Relaxed crystal structures

NiIr3Pt3Ag3 (R-3m), relaxed in r2SCAN:
{"group": "R-3m", "cell": {"a": 5.521, "c": 34.32}, "sites": [["Ir", "3a", 0, 0, 0], ["Ir", "9e", 0.5, 0, 0], ["Ir", "6c", 0, 0, 0.2057], ["Ag", "18h", 0.5004, 0.4996, 0.2004], ["Ni", "6c", 0, 0, 0.3941], ["Pt", "18h", 0.4993, 0.5007, 0.3977]]}

Ni2Rh3Pt10Ag3 (P-3m1), relaxed in r2SCAN:
{"group": "P-3m1", "cell": {"a": 5.499, "c": 20.48}, "sites": [["Rh", "1a", 0, 0, 0], ["Rh", "3e", 0.5, 0, 0], ["Ni", "2d", "1/3", "2/3", 0.1072], ["Pt", "6i", 0.832, 0.168, 0.1063], ["Ni", "2d", "2/3", "1/3", 0.2155], ["Pt", "6i", 0.1678, 0.8322, 0.2136], ["Pt", "2c", 0, 0, 0.3278], ["Pt", "6i", 0.5002, 0.4998, 0.3256], ["Rh", "2d", "1/3", "2/3", 0.4353], ["Ag", "6i", 0.8319, 0.1681, 0.4438]]}

NiIr3Pt3Au3 (R-3m), relaxed in r2SCAN:
{"group": "R-3m", "cell": {"a": 5.56, "c": 34.179}, "sites": [["Ir", "3a", 0, 0, 0], ["Ir", "9e", 0.5, 0, 0], ["Ir", "6c", 0, 0, 0.2051], ["Au", "18h", 0.4999, 0.5001, 0.2016], ["Ni", "6c", 0, 0, 0.3946], ["Pt", "18h", 0.4988, 0.5012, 0.3972]]}
